Relaxed point defects in AlN (P63mc)

Each is one defect in a periodic cell, named by the atoms that it adds and removes. Nearby atoms may have rearranged, and its site needn't be the most stable one. Unless it was free, the lattice is the bulk crystal's, which may come from another functional.

One interstitial N atom (Al48N49, charge +3), relaxed in r2SCAN:
97
Lattice="0 0 10.0343 9.292 5.3647 0 0 10.7294 0" pbc="T T T"
N 8.8 5.086 1.395
N 1.588 2.721 1.899
N 4.66 2.695 1.898
N 0.009 5.38 1.897
N 3.099 5.384 1.875
N 6.154 5.383 1.897
N 1.561 8.061 1.907
N 4.662 8.055 1.894
N 7.758 8.059 1.907
N 6.208 10.726 1.875
N 3.147 10.753 1.897
N 7.736 13.373 1.901
N 0.326 0.192 2.067
Al 3.127 1.811 2.537
Al 1.571 4.537 2.516
Al 4.582 4.472 2.518
Al 3.135 7.137 2.511
Al 0.015 7.15 2.538
Al 6.196 7.173 2.536
Al 4.709 9.828 2.515
Al 7.742 9.882 2.514
Al 6.16 12.467 2.518
Al 0.035 2.158 2.671
Al 7.37 4.26 2.657
Al 1.883 9.689 2.669
N 3.11 1.8 4.414
N 1.558 4.483 4.396
N 4.655 4.479 4.396
N 7.754 4.48 4.433
N 0.012 7.162 4.415
N 3.109 7.164 4.392
N 6.203 7.166 4.413
N 4.657 9.845 4.395
N 7.755 9.847 4.396
N 6.202 12.528 4.396
N 0.013 1.8 4.468
N 1.559 9.848 4.466
Al 1.598 2.72 5.046
Al 4.66 2.695 5.025
Al 0.011 5.37 5.023
Al 3.107 5.378 5.021
Al 6.169 5.394 5.033
Al 1.566 8.015 5.037
Al 4.651 8.061 5.022
Al 7.718 8.084 5.038
Al 6.206 10.738 5.02
Al 3.149 10.76 5.044
Al 7.751 13.381 5.036
Al 0.006 0.009 5.075
N 1.568 2.714 6.919
N 4.66 2.694 6.917
N 0.013 5.375 6.916
N 3.11 5.374 6.911
N 6.182 5.369 6.911
N 1.575 8.04 6.914
N 4.655 8.061 6.914
N 7.748 8.083 6.915
N 3.131 10.737 6.917
N 6.205 10.739 6.911
N 7.74 13.406 6.914
N 0.004 0.011 7.066
Al 1.652 0.957 7.501
Al 0.014 3.599 7.539
Al 3.126 3.6 7.539
Al 6.198 3.582 7.538
Al 1.566 6.249 7.538
Al 4.637 6.28 7.533
Al 7.662 6.324 7.478
Al 0.013 8.85 7.481
Al 3.118 8.948 7.538
Al 6.189 8.964 7.539
Al 4.678 11.641 7.538
Al 7.751 11.611 7.534
Al 0.005 0.006 9.306
N 1.582 0.919 9.401
N 0.013 3.586 9.428
N 3.112 3.587 9.425
N 6.214 3.591 9.429
N 1.557 6.272 9.425
N 4.651 6.272 9.418
N 7.715 6.297 9.394
N 0.014 8.901 9.396
N 3.109 8.955 9.427
N 6.207 8.95 9.425
N 4.658 11.638 9.425
N 7.755 11.627 9.419
Al 1.562 2.71 10.016
Al 4.656 2.693 10.022
Al 0.012 5.378 10.024
Al 3.104 5.376 10.009
Al 6.174 5.37 10.012
Al 1.585 8.046 10.026
Al 4.661 8.056 10.02
Al 7.756 8.084 10.026
Al 3.122 10.735 10.014
Al 6.204 10.738 10.008
Al 7.734 13.396 10.016

One interstitial N atom (Al48N49, charge -3), loosely relaxed in r2SCAN:
97
Lattice="0 0 10.0343 9.292 5.3647 0 0 10.7294 0" pbc="T T T"
Al 4.638 2.677 0.008
Al 7.75 8.042 0.007
Al 1.548 8.055 0.007
N 1.548 2.759 1.806
N 9.225 5.325 1.806
N 3.164 10.691 1.806
N 4.627 2.671 1.896
N 3.108 5.371 1.89
N 6.182 5.37 1.89
N 4.647 8.032 1.89
N 7.762 8.035 1.896
N 1.548 8.069 1.896
N 6.206 10.734 1.89
N 9.28 10.736 1.89
N 7.742 13.398 1.89
Al 1.548 4.465 2.487
Al 4.645 4.451 2.517
Al 7.746 4.472 2.487
Al 0.016 7.162 2.517
Al 3.08 7.161 2.517
Al 6.21 7.162 2.517
Al 4.641 9.836 2.488
Al 7.742 9.816 2.518
Al 6.177 12.526 2.517
Al 0.118 1.719 2.65
Al 2.977 1.719 2.651
Al 1.548 9.972 2.651
N 1.547 0.893 3.665
N 1.547 4.413 4.375
N 4.727 4.523 4.402
N 7.791 4.498 4.375
N 3.102 7.053 4.403
N 6.106 7.197 4.403
N 4.595 9.863 4.376
N 7.659 9.889 4.403
N 9.285 12.419 4.403
N 6.28 12.561 4.402
N 3.383 1.953 4.542
N 9.003 7.32 4.542
N 1.548 9.502 4.543
Al 0.149 0.086 4.878
Al 1.547 2.509 4.879
Al 2.946 10.815 4.879
Al 3.112 5.28 4.989
Al 6.257 5.419 4.989
Al 4.565 8.074 4.989
Al 9.275 10.646 4.989
Al 6.129 10.784 4.989
Al 7.822 13.439 4.989
Al 4.821 2.783 5.075
Al 1.548 7.841 5.075
Al 7.565 8.149 5.075
N 0.016 0.009 6.883
N 1.548 2.663 6.884
N 3.102 5.337 6.902
N 6.215 5.381 6.902
N 4.62 8.055 6.903
N 3.08 10.738 6.885
N 6.173 10.747 6.902
N 9.286 10.702 6.903
N 7.768 13.42 6.902
N 4.715 2.722 6.969
N 1.548 7.965 6.969
N 7.673 8.087 6.969
Al 1.548 0.894 7.508
Al 3.102 3.545 7.498
Al 4.646 6.258 7.508
Al 7.767 6.278 7.497
Al 9.286 8.91 7.498
Al 0.029 8.951 7.497
Al 3.068 8.951 7.498
Al 4.621 11.643 7.498
Al 7.743 11.623 7.508
Al 6.24 3.602 7.556
Al 1.548 6.204 7.556
Al 6.148 8.968 7.556
N 1.549 0.893 9.395
N 3.107 3.575 9.389
N 6.213 3.586 9.439
N 1.549 6.236 9.439
N 4.646 6.258 9.405
N 7.739 6.267 9.388
N 0.006 8.932 9.388
N 3.092 8.932 9.389
N 9.282 8.94 9.389
N 6.176 8.951 9.439
N 4.65 11.632 9.389
N 7.743 11.623 9.405
Al 1.548 2.686 10.006
Al 3.103 5.347 10.032
Al 6.206 5.378 10.032
Al 9.288 5.362 10.006
Al 4.628 8.049 10.032
Al 3.1 10.726 10.006
Al 6.182 10.742 10.032
Al 9.285 10.712 10.032
Al 7.761 13.414 10.032

One interstitial N atom (Al48N49, charge +2, atomic moments summing to 0.7 μB), loosely relaxed in r2SCAN:
97
Lattice="0 0 10.0343 9.292 5.3647 0 0 10.7294 0" pbc="T T T"
N 8.853 5.12 1.466
N 1.575 2.717 1.905
N 4.652 2.694 1.896
N 0.009 5.385 1.896
N 3.086 5.384 1.882
N 6.111 5.386 1.894
N 1.565 8.07 1.894
N 4.661 8.056 1.895
N 7.762 8.055 1.913
N 3.19 10.746 1.893
N 6.222 10.735 1.881
N 7.735 13.391 1.885
N 0.399 0.238 2.199
Al 3.123 1.803 2.532
Al 1.563 4.527 2.52
Al 4.583 4.475 2.519
Al 3.127 7.144 2.51
Al 0.013 7.166 2.525
Al 6.194 7.168 2.533
Al 4.719 9.833 2.516
Al 7.748 9.876 2.519
Al 6.17 12.49 2.513
Al 7.432 4.336 2.579
Al 1.864 9.73 2.623
Al 0.029 2.103 2.688
N 3.106 1.804 4.413
N 1.558 4.489 4.404
N 4.65 4.483 4.4
N 7.75 4.493 4.389
N 0.009 7.168 4.402
N 3.109 7.165 4.393
N 6.204 7.169 4.412
N 1.571 9.847 4.44
N 4.66 9.847 4.4
N 7.75 9.854 4.403
N 6.2 12.531 4.392
N 0.008 1.836 4.496
Al 0.007 0.02 5.04
Al 4.659 2.699 5.018
Al 0.009 5.378 5.018
Al 3.108 5.38 5.021
Al 6.18 5.39 5.022
Al 1.563 8.027 5.022
Al 4.653 8.062 5.017
Al 6.203 10.746 5.021
Al 3.141 10.759 5.038
Al 7.748 13.406 5.009
Al 1.588 2.722 5.058
Al 7.721 8.087 5.051
N 1.567 2.704 6.935
N 4.658 2.693 6.913
N 0.009 5.372 6.913
N 3.108 5.372 6.913
N 6.192 5.372 6.907
N 1.576 8.038 6.898
N 4.654 8.057 6.912
N 7.743 8.074 6.93
N 3.119 10.738 6.918
N 6.201 10.737 6.913
N 7.739 13.407 6.891
N 0.007 0.003 6.98
Al 1.604 0.926 7.512
Al 0.01 3.593 7.542
Al 3.122 3.593 7.543
Al 6.202 3.582 7.525
Al 1.562 6.252 7.533
Al 4.643 6.274 7.53
Al 7.705 6.295 7.49
Al 0.013 8.876 7.465
Al 3.114 8.946 7.53
Al 6.189 8.958 7.543
Al 4.667 11.639 7.535
Al 7.749 11.619 7.527
N 0.013 8.868 9.343
N 0.01 3.578 9.43
N 3.106 3.578 9.429
N 6.208 3.587 9.418
N 1.557 6.261 9.42
N 4.647 6.268 9.416
N 7.719 6.279 9.395
N 3.108 8.95 9.419
N 6.206 8.944 9.43
N 1.559 11.621 9.416
N 4.659 11.633 9.42
N 7.752 11.621 9.414
Al 9.281 16.044 9.555
Al 1.556 2.692 10.022
Al 4.655 2.688 10.023
Al 0.009 5.372 10.022
Al 3.1 5.37 10.014
Al 6.169 5.367 10.018
Al 1.574 8.042 10.009
Al 4.656 8.053 10.022
Al 7.755 8.067 10.03
Al 3.125 10.729 10.019
Al 6.205 10.733 10.014
Al 7.741 13.398 9.999

One interstitial Al atom (Al49N48, charge +2, atomic moments summing to 0.2 μB), loosely relaxed in r2SCAN:
97
Lattice="0 0 10.0343 9.292 5.3647 0 0 10.7294 0" pbc="T T T"
Al 3.1 5.382 0.004
Al 6.169 5.367 0
Al 4.652 8.045 0.007
Al 6.202 10.722 0.007
Al 9.285 10.74 0.004
Al 7.729 13.389 0
Al 1.553 0.896 1.303
N 0.044 0.027 1.855
N 1.546 2.63 1.861
N 4.674 2.7 1.909
N 3.11 5.348 1.904
N 6.209 5.382 1.9
N 1.546 8.014 1.908
N 4.623 8.035 1.906
N 7.713 8.062 1.908
N 9.275 10.713 1.903
N 3.048 10.757 1.868
N 6.192 10.753 1.907
N 7.765 13.417 1.9
Al 1.546 4.489 2.486
Al 4.667 4.495 2.527
Al 7.729 4.463 2.502
Al 3.102 7.122 2.53
Al 6.163 7.159 2.529
Al 4.661 9.824 2.476
Al 7.72 9.856 2.53
Al 6.225 12.527 2.528
Al 9.28 12.487 2.528
Al 3.231 1.867 2.682
Al 9.153 7.231 2.681
Al 1.545 9.677 2.681
N 1.545 4.444 4.383
N 4.654 4.472 4.406
N 7.762 4.483 4.393
N -0.001 7.142 4.406
N 3.087 7.142 4.408
N 6.185 7.16 4.407
N 4.62 9.847 4.376
N 7.729 9.833 4.408
N 6.198 12.526 4.406
N 3.115 1.8 4.502
N 9.27 7.161 4.499
N 1.544 9.812 4.5
Al 3.098 5.355 5.008
Al 6.196 5.373 5.012
Al 4.632 8.048 5.005
Al 6.185 10.736 5.006
Al 9.284 10.719 5.008
Al 7.75 13.41 5.012
Al 1.547 2.692 5.073
Al 4.689 2.709 5.056
Al 9.281 5.359 5.078
Al 1.544 7.995 5.056
Al 7.696 8.07 5.056
Al 3.105 10.723 5.07
N 4.667 2.697 6.926
N 3.096 5.363 6.904
N 6.193 5.366 6.907
N 1.545 8.022 6.926
N 4.642 8.048 6.901
N 7.721 8.057 6.925
N 6.192 10.73 6.902
N 9.289 10.727 6.903
N 7.743 13.411 6.907
N 0 0 6.986
N 1.547 2.682 6.981
N 3.097 10.729 6.978
Al 3.131 3.593 7.518
Al 6.212 3.588 7.54
Al 1.546 6.238 7.536
Al 4.643 6.261 7.527
Al 7.709 6.28 7.521
Al 0.001 8.902 7.521
Al 3.092 8.902 7.517
Al 6.175 8.95 7.534
Al 9.255 8.957 7.518
Al 4.676 11.646 7.517
Al 7.741 11.621 7.527
Al 1.552 11.624 7.563
N 3.152 3.604 9.399
N 6.211 3.588 9.429
N 1.545 6.243 9.424
N 4.641 6.267 9.424
N 7.695 6.287 9.406
N 3.085 8.88 9.396
N 6.182 8.946 9.422
N 9.237 8.963 9.399
N 7.74 11.616 9.424
N 4.696 11.663 9.396
N 9.29 14.248 9.406
N 1.559 11.624 9.528
Al 1.55 2.908 9.901
Al 9.114 5.261 9.889
Al 3.303 10.611 9.91
Al 4.672 2.699 10.03
Al 1.545 8.016 10.03
Al 7.715 8.061 10.029

N in place of one Al atom (Al47N49, charge +2), loosely relaxed in r2SCAN:
96
Lattice="0 0 10.0343 9.292 5.3647 0 0 10.7294 0" pbc="T T T"
Al 1.492 2.696 0.025
Al 4.618 2.666 0.007
Al 6.211 5.308 0.025
Al 0.001 5.398 0.007
Al 4.675 8.031 0.007
Al 1.59 8.091 0.025
Al 7.802 8.061 0.025
Al 3.083 10.673 0.025
Al 7.702 13.454 0.025
N 0 0 1.558
N 1.556 2.68 1.893
N 4.649 2.685 1.902
N 0 5.36 1.902
N 3.098 5.365 1.891
N 6.194 5.372 1.894
N 1.542 8.042 1.894
N 4.643 8.049 1.901
N 7.737 8.044 1.893
N 3.098 10.737 1.893
N 6.195 10.729 1.892
N 7.748 13.407 1.893
Al 0 1.826 2.454
Al 3.107 1.794 2.524
Al 1.552 4.477 2.525
Al 4.638 4.47 2.526
Al 7.71 4.451 2.454
Al 3.101 7.147 2.525
Al 6.185 7.159 2.524
Al 1.581 9.816 2.454
Al 4.653 9.835 2.524
Al 7.74 9.841 2.525
Al 6.19 12.511 2.525
Al 9.291 12.506 2.524
N 0 1.766 4.338
N 7.761 4.482 4.339
N 1.529 9.846 4.339
N 3.098 1.789 4.407
N 1.549 4.461 4.415
N 4.652 4.477 4.415
N 3.087 7.157 4.415
N 6.193 7.154 4.408
N 4.637 9.842 4.414
N 7.741 9.826 4.415
N 6.203 12.521 4.415
N 9.29 12.516 4.408
Al 0 0 4.961
Al 1.547 2.671 5.004
Al 4.648 2.684 5.015
Al 0 5.361 5.015
Al 3.096 5.365 5.025
Al 6.205 5.37 5.004
Al 4.643 8.049 5.015
Al 7.745 8.036 5.003
Al 1.538 8.054 5.004
Al 3.087 10.735 5.004
Al 6.194 10.73 5.025
Al 7.752 13.419 5.004
N 0 0 6.84
N 1.533 2.655 6.933
N 4.641 2.68 6.919
N 0.001 5.372 6.919
N 3.098 5.366 6.935
N 6.227 5.366 6.933
N 4.652 8.044 6.918
N 7.76 8.02 6.933
N 1.533 8.075 6.933
N 3.065 10.73 6.933
N 6.195 10.73 6.935
N 7.759 13.44 6.933
Al 1.495 0.863 7.5
Al 0.001 3.59 7.531
Al 3.088 3.566 7.528
Al 6.184 3.571 7.531
Al 7.798 6.228 7.499
Al 1.545 6.275 7.529
Al 4.661 6.256 7.529
Al 3.11 8.935 7.531
Al 6.206 8.931 7.529
Al 0 9.004 7.499
Al 4.631 11.62 7.527
Al 7.749 11.639 7.528
N 3.055 3.538 9.424
N 0.002 3.605 9.422
N 6.171 3.562 9.422
N 4.703 6.241 9.424
N 1.538 6.318 9.425
N 3.123 8.928 9.422
N 6.241 8.902 9.424
N 4.592 11.606 9.423
N 7.756 11.681 9.424
N 1.281 0.739 9.511
N 8.014 6.103 9.511
N 0 9.253 9.51
N -0.001 0 10.028
Al 3.098 5.365 10.028
Al 6.195 10.73 10.028

N in place of one Al atom (Al47N49, charge -2), loosely relaxed in r2SCAN:
96
Lattice="0 0 10.0343 9.292 5.3647 0 0 10.7294 0" pbc="T T T"
N 0.003 0.942 0.114
N 1.563 2.693 1.885
N 0 5.37 1.893
N 3.117 5.35 1.891
N 6.223 5.352 1.881
N 1.566 8.019 1.897
N 4.65 8.034 1.9
N 7.73 8.057 1.883
N 3.07 10.718 1.881
N 6.174 10.714 1.891
N 4.643 13.399 1.9
N 7.726 13.382 1.898
Al 0 1.717 2.388
Al 3.078 1.778 2.507
Al 1.552 4.466 2.503
Al 4.663 4.462 2.506
Al 3.103 7.133 2.509
Al 6.213 7.141 2.506
Al 0 7.165 2.509
Al 4.628 9.826 2.507
Al 7.739 9.83 2.503
Al 6.189 12.497 2.51
Al 1.565 9.785 2.57
N 0 10.647 2.584
Al 7.727 15.149 2.57
N -0.001 1.881 4.381
N 1.552 4.49 4.394
N 4.634 4.46 4.403
N 3.116 7.123 4.398
N 6.197 7.141 4.402
N -0.001 7.161 4.401
N 4.657 9.825 4.404
N 7.737 9.855 4.394
N 3.094 12.506 4.403
N 6.175 12.488 4.4
N 1.665 9.762 4.46
N 7.627 15.127 4.46
Al 0 10.713 4.681
Al 1.532 2.691 4.989
Al -0.001 5.376 5
Al 3.099 5.354 5.016
Al 6.179 5.352 5.04
Al 1.572 8.023 5.032
Al 4.649 8.035 5.008
Al 7.76 8.056 4.989
Al 3.113 10.718 5.041
Al 6.192 10.719 5.017
Al 4.643 13.401 5.009
Al 7.72 13.388 5.033
N 0 10.696 6.76
N 1.544 2.694 6.889
N 0.001 5.387 6.898
N 3.11 5.358 6.921
N 6.206 5.374 6.945
N 1.569 8.024 6.905
N 4.646 8.043 6.913
N 7.748 8.059 6.889
N 3.086 10.739 6.945
N 6.181 10.723 6.922
N 4.646 13.409 6.914
N 7.724 13.389 6.906
Al 1.468 0.876 7.457
Al 0 3.601 7.503
Al 3.088 3.563 7.536
Al 7.825 6.241 7.456
Al 1.556 6.264 7.548
Al 4.662 6.257 7.546
Al 0.001 8.944 7.538
Al 3.086 8.935 7.536
Al 6.204 8.928 7.536
Al 4.63 11.623 7.547
Al 7.738 11.628 7.547
Al 6.207 14.299 7.536
N 0.001 8.732 9.337
N 1.38 0.943 9.353
N 3.082 3.556 9.422
N 0 3.677 9.37
N 1.601 6.232 9.429
N 4.722 6.241 9.432
N 7.914 6.311 9.352
N 3.103 8.925 9.424
N 6.209 8.922 9.421
N 4.573 11.608 9.433
N 7.693 11.595 9.429
N 6.192 14.289 9.423
Al 1.455 2.696 10.024
Al 4.629 2.675 10.031
Al 3.136 5.344 10.025
Al 6.329 5.346 10.018
Al 0.001 5.415 10.018
Al 1.517 8.049 10.013
Al 4.662 8.037 10.031
Al 7.835 8.062 10.023
Al 2.964 10.712 10.017
Al 6.156 10.709 10.025
Al 7.777 13.412 10.014

N in place of one Al atom (Al47N49, charge -4), loosely relaxed in r2SCAN:
96
Lattice="0 0 10.0343 9.292 5.3647 0 0 10.7294 0" pbc="T T T"
Al 4.548 2.655 0.005
Al 3.113 5.336 0.009
Al 1.667 7.994 0.044
Al 6.169 10.78 0.007
N 1.548 2.706 1.899
N 4.622 2.676 1.918
N 0.007 5.396 1.897
N 3.114 5.364 1.92
N 6.205 5.356 1.903
N 1.605 8.04 1.935
N 4.678 8.042 1.907
N 7.752 8.089 1.908
N 3.12 10.726 1.902
N 6.198 10.75 1.916
N 7.736 13.421 1.887
N 0.03 10.743 2.242
Al 0.004 1.786 2.503
Al 3.074 1.78 2.514
Al 1.551 4.484 2.508
Al 4.667 4.468 2.512
Al 3.137 7.148 2.537
Al 6.233 7.141 2.502
Al 0.005 7.193 2.491
Al 4.66 9.836 2.511
Al 1.556 9.851 2.516
Al 7.753 9.863 2.516
Al 6.197 12.54 2.507
Al 7.784 15.217 2.486
N 3.093 1.789 4.408
N 0.012 1.867 4.402
N 1.561 4.499 4.404
N 4.647 4.47 4.405
N 0.014 7.173 4.393
N 3.133 7.15 4.418
N 6.219 7.153 4.402
N 1.622 9.813 4.411
N 4.673 9.831 4.405
N 7.756 9.869 4.405
N 6.187 12.52 4.397
N 7.716 15.18 4.407
Al 0.024 0.018 4.873
Al 1.546 2.704 5.024
Al 4.647 2.685 5.024
Al 0.013 5.394 5.026
Al 3.115 5.372 5.035
Al 6.215 5.353 5.029
Al 4.679 8.044 5.035
Al 1.573 8.062 5.029
Al 7.767 8.066 5.025
Al 3.115 10.722 5.028
Al 6.207 10.741 5.027
Al 7.742 13.423 5.016
N 0.049 0.041 6.78
N 1.558 2.718 6.898
N 4.641 2.681 6.912
N 6.201 5.343 6.897
N 0.015 5.39 6.924
N 3.113 5.377 6.924
N 4.676 8.042 6.93
N 1.575 8.068 6.892
N 7.77 8.071 6.888
N 3.129 10.723 6.903
N 6.203 10.731 6.915
N 7.722 13.39 6.875
Al 1.545 0.896 7.548
Al 0.004 3.584 7.537
Al 3.105 8.943 7.54
Al 3.096 3.581 7.558
Al 4.694 6.25 7.577
Al 7.805 6.197 7.61
Al 1.557 6.307 7.563
Al 6.234 8.926 7.569
Al 4.647 11.625 7.556
Al 7.751 11.651 7.556
Al 6.225 14.312 7.576
Al 9.223 14.399 7.598
N 1.708 0.989 9.34
N 7.36 6.56 9.295
N 0.135 8.396 9.314
N 8.499 15.078 9.255
N 6.008 3.534 9.437
N 3.051 3.589 9.437
N 1.599 6.207 9.445
N 3.152 8.93 9.432
N 6.16 9.046 9.445
N 9.276 8.991 9.426
N 4.635 11.62 9.437
N 7.689 11.627 9.431
N 4.604 6.243 9.451
Al 1.505 2.643 10.007
Al 6.277 5.332 10.001
Al 4.7 8.028 10.02
Al 7.712 8.109 10.024
Al 3.051 10.738 10.01
Al 9.277 10.789 10.013
Al 7.711 13.524 9.972

N in place of one Al atom (Al47N49, charge +1, atomic moments summing to 0.7 μB), loosely relaxed in r2SCAN:
96
Lattice="0 0 10.0343 9.292 5.3647 0 0 10.7294 0" pbc="T T T"
N 0.003 0.003 0.028
Al 1.518 2.696 0.014
Al 4.627 2.671 0
Al 6.201 5.332 0.013
Al 0.001 5.388 -0.001
Al 4.667 8.036 -0.001
Al 1.576 8.067 0.013
Al 7.774 8.061 0.013
Al 3.093 10.695 0.014
Al 7.718 13.432 0.012
N 0.002 0.002 1.754
N 1.549 2.689 1.894
N 4.642 2.68 1.898
N 0 5.37 1.898
N 3.098 5.364 1.891
N 6.19 5.362 1.893
N 1.555 8.044 1.894
N 4.651 8.045 1.898
N 7.743 8.054 1.894
N 3.103 10.726 1.895
N 6.195 10.73 1.891
N 7.739 13.409 1.893
Al 0 1.819 2.48
Al 3.096 1.788 2.516
Al 1.549 4.481 2.521
Al 4.637 4.467 2.521
Al 7.718 4.456 2.478
Al 3.105 7.147 2.52
Al 0 7.155 2.516
Al 6.196 7.152 2.516
Al 1.575 9.82 2.48
Al 4.655 9.831 2.521
Al 7.742 9.845 2.521
Al 6.187 12.512 2.52
N 3.096 1.789 4.401
N 1.547 4.469 4.408
N 4.647 4.471 4.408
N 7.754 4.478 4.365
N 9.291 7.14 4.366
N 3.095 7.154 4.408
N 6.194 7.153 4.401
N 1.536 9.842 4.367
N 4.642 9.836 4.408
N 7.742 9.834 4.408
N 6.195 12.519 4.407
N 9.291 12.518 4.401
Al 1.548 2.678 5.004
Al 4.645 2.682 5.017
Al -0.001 5.365 5.017
Al 3.097 5.365 5.02
Al 6.198 5.367 5.003
Al 9.291 5.365 4.985
Al 1.544 8.05 5.003
Al 4.646 8.047 5.016
Al 7.743 8.043 5.003
Al 3.092 10.732 5.004
Al 6.194 10.73 5.02
Al 7.747 13.415 5.003
N -0.001 0 6.875
N 1.539 2.668 6.919
N 4.643 2.681 6.919
N 0 5.369 6.919
N 3.098 5.365 6.925
N 6.213 5.364 6.918
N 4.649 8.046 6.919
N 7.754 8.033 6.918
N 1.542 8.063 6.918
N 3.079 10.729 6.92
N 6.195 10.73 6.925
N 7.751 13.428 6.918
Al 1.515 0.875 7.513
Al 0 3.582 7.534
Al 3.089 3.569 7.53
Al 6.192 3.575 7.533
Al 7.775 6.241 7.512
Al 1.547 6.271 7.531
Al 4.658 6.255 7.53
Al 3.102 8.939 7.534
Al 6.205 8.934 7.531
Al 0.001 8.977 7.512
Al 4.635 11.62 7.53
Al 7.746 11.635 7.531
N 0.001 3.595 9.425
N 3.076 3.557 9.422
N 6.181 3.568 9.425
N 4.674 6.248 9.422
N 1.546 6.288 9.422
N 3.114 8.932 9.425
N 6.218 8.924 9.422
N 4.618 11.613 9.422
N 7.749 11.652 9.422
N 1.465 0.846 9.457
N 7.824 6.216 9.453
N 0.003 9.029 9.452
Al 3.098 5.364 10.025
Al 6.194 10.73 10.025

N in place of one Al atom (Al47N49, charge -1, atomic moments summing to 0.7 μB), loosely relaxed in r2SCAN:
96
Lattice="0 0 10.0343 9.292 5.3647 0 0 10.7294 0" pbc="T T T"
N 0.001 0.984 0.014
Al 1.502 2.746 0.007
Al 6.309 5.336 0.003
Al 4.649 8.039 0.001
Al 7.791 8.111 0.006
Al 2.984 10.701 0.004
Al 4.644 13.404 0.001
N 1.556 2.691 1.886
N 3.117 5.35 1.892
N 0 5.367 1.897
N 6.222 5.357 1.885
N 1.564 8.018 1.898
N 4.65 8.036 1.9
N 7.737 8.056 1.885
N 3.07 10.722 1.885
N 6.175 10.714 1.892
N 4.643 13.401 1.9
N 7.728 13.382 1.898
Al 0 1.742 2.45
N 0 10.667 2.402
Al 3.082 1.78 2.513
Al 1.553 4.472 2.513
Al 4.662 4.462 2.511
Al 3.101 7.135 2.512
Al 6.209 7.144 2.512
Al -0.001 7.162 2.513
Al 4.629 9.827 2.511
Al 7.739 9.837 2.512
Al 6.19 12.5 2.511
Al 1.553 9.79 2.553
Al 7.738 15.155 2.553
N 1.553 4.481 4.403
N 4.641 4.46 4.406
N 3.112 7.126 4.4
N 6.199 7.141 4.406
N -0.001 7.154 4.403
N 9.291 7.218 4.397
N 1.633 9.776 4.441
N 4.649 9.824 4.406
N 7.737 9.846 4.403
N 3.091 12.506 4.406
N 6.178 12.491 4.4
N 7.657 15.14 4.44
Al 0 10.705 4.754
Al 1.537 2.688 5
Al 6.187 5.35 5.031
Al -0.001 5.373 5.009
Al 3.102 5.355 5.018
Al 1.566 8.024 5.025
Al 4.646 8.034 5.008
Al 7.754 8.052 5
Al 3.104 10.715 5.032
Al 6.188 10.72 5.017
Al 4.645 13.399 5.008
Al 7.725 13.388 5.025
N 0 10.681 6.765
N 1.543 2.683 6.908
N 0 5.376 6.909
N 3.114 5.353 6.923
N 6.216 5.368 6.945
N 1.568 8.021 6.902
N 4.644 8.038 6.914
N 7.748 8.048 6.908
N 3.077 10.733 6.945
N 6.178 10.718 6.923
N 4.648 13.404 6.914
N 7.724 13.385 6.901
Al 1.466 0.864 7.432
Al 7.827 6.229 7.432
Al 0 3.597 7.517
Al 3.098 3.562 7.529
Al 1.558 6.259 7.545
Al 4.666 6.253 7.541
Al 0.001 8.922 7.536
Al 3.083 8.927 7.533
Al 6.195 8.927 7.529
Al 4.627 11.618 7.541
Al 7.735 11.623 7.544
Al 6.21 14.292 7.533
N 0 8.757 9.342
N 1.306 0.935 9.358
N 3.096 3.556 9.418
N 0.002 3.656 9.396
N 1.6 6.231 9.429
N 4.732 6.244 9.431
N 7.989 6.299 9.357
N 3.092 8.931 9.422
N 6.197 8.921 9.418
N 4.562 11.611 9.431
N 7.695 11.593 9.428
N 6.203 14.296 9.422
Al 0.001 5.416 10.025
Al 3.14 5.352 10.028
Al 1.509 8.047 10.018
Al 6.153 10.717 10.028
Al 7.784 13.411 10.017

N in place of one Al atom (Al47N49, charge -3, atomic moments summing to 0.7 μB), loosely relaxed in r2SCAN:
96
Lattice="0 0 10.0343 9.292 5.3647 0 0 10.7294 0" pbc="T T T"
Al 4.561 2.664 0.001
Al 3.105 5.349 0.003
Al 6.183 10.773 0.005
Al 7.676 13.476 0.009
Al 1.662 8.005 0.053
N 1.548 2.7 1.898
N 4.626 2.676 1.913
N 0.007 5.39 1.898
N 3.108 5.365 1.912
N 6.199 5.355 1.904
N 1.597 8.038 1.934
N 4.673 8.045 1.903
N 7.751 8.082 1.909
N 3.119 10.725 1.901
N 6.202 10.749 1.911
N 7.737 13.418 1.906
N 0.022 10.733 2.202
Al 0.004 1.775 2.499
Al 3.075 1.779 2.513
Al 1.551 4.477 2.51
Al 4.659 4.468 2.512
Al 7.778 4.494 2.501
Al 3.135 7.147 2.534
Al 6.228 7.143 2.503
Al 0.01 7.182 2.503
Al 4.658 9.837 2.511
Al 1.55 9.854 2.516
Al 7.753 9.854 2.517
Al 6.19 12.533 2.518
N 3.094 1.788 4.407
N 0.009 1.855 4.404
N 1.559 4.496 4.404
N 4.647 4.469 4.405
N 3.131 7.148 4.415
N 0.01 7.17 4.398
N 6.215 7.152 4.402
N 1.612 9.815 4.414
N 4.672 9.832 4.406
N 7.754 9.866 4.406
N 6.189 12.522 4.406
N 7.717 15.183 4.416
Al 0.022 0.018 4.89
Al 1.546 2.7 5.019
Al 4.641 2.684 5.021
Al 0.011 5.388 5.022
Al 3.114 5.368 5.029
Al 6.209 5.357 5.027
Al 4.676 8.045 5.029
Al 1.575 8.057 5.013
Al 7.764 8.064 5.018
Al 3.114 10.722 5.025
Al 6.205 10.74 5.026
Al 7.742 13.424 5.019
N 0.041 0.039 6.806
N 1.554 2.715 6.897
N 4.637 2.68 6.911
N 6.201 5.349 6.903
N 0.011 5.388 6.922
N 3.112 5.376 6.922
N 4.672 8.046 6.926
N 1.569 8.057 6.886
N 7.763 8.072 6.889
N 3.127 10.721 6.902
N 6.205 10.737 6.919
N 7.735 13.406 6.897
Al 1.553 0.901 7.548
Al 0.003 3.583 7.537
Al 1.562 6.291 7.548
Al 3.105 8.943 7.538
Al 7.75 11.647 7.549
Al 9.271 14.381 7.525
Al 3.091 3.58 7.553
Al 6.199 3.58 7.559
Al 7.788 6.232 7.589
Al 4.684 6.254 7.567
Al 6.228 8.935 7.561
Al 4.644 11.624 7.554
N 7.451 6.498 9.328
N 0.156 8.594 9.335
N 1.699 11.707 9.343
N 8.466 15.002 9.268
N 6.041 3.543 9.429
N 3.057 3.595 9.434
N 1.577 6.24 9.436
N 4.611 6.252 9.445
N 3.145 8.932 9.431
N 6.176 9.029 9.439
N 9.281 8.985 9.425
N 4.648 11.623 9.436
N 7.722 11.652 9.435
Al 1.511 2.638 10.009
Al 6.25 5.356 10.011
Al 4.695 8.038 10.022
Al 7.727 8.09 10.029
Al 3.057 10.743 10.013
Al 9.288 10.768 10.022
